Relaxed crystal structures

GdMoO3 (Pnma), relaxed in r2SCAN+U:
{"group": "Pnma", "cell": {"a": 5.839, "b": 7.902, "c": 5.477}, "sites": [["Gd", "4c", 0.0666, 0.25, 0.9798], ["Mo", "4b", 0, 0, 0.5], ["O", "4c", 0.4421, 0.25, 0.1297], ["O", "8d", 0.3064, 0.0635, 0.6863]]}

Mo2O5 (Cccm), relaxed in r2SCAN+U:
{"group": "Cccm", "cell": {"a": 11.394, "b": 9.756, "c": 10.044}, "sites": [["Mo", "4c", 0, 0, 0], ["Mo", "4f", 0.25, 0.75, 0], ["Mo", "8g", 0.2058, 0, 0.25], ["O", "8l", 0.0941, 0.8487, 0], ["O", "16m", 0.1102, 0.0894, 0.1402], ["O", "16m", 0.2935, 0.8864, 0.1561]]}

Mo2O5 (Cccm), relaxed in r2SCAN+U:
{"group": "Cccm", "cell": {"a": 11.411, "b": 9.648, "c": 9.979}, "sites": [["Mo", "4c", 0, 0, 0], ["Mo", "4f", 0.25, 0.75, 0], ["Mo", "8g", 0.2099, 0, 0.25], ["O", "8l", 0.1063, 0.8335, 0], ["O", "16m", 0.1149, 0.0904, 0.1414], ["O", "16m", 0.298, 0.8849, 0.1534]]}
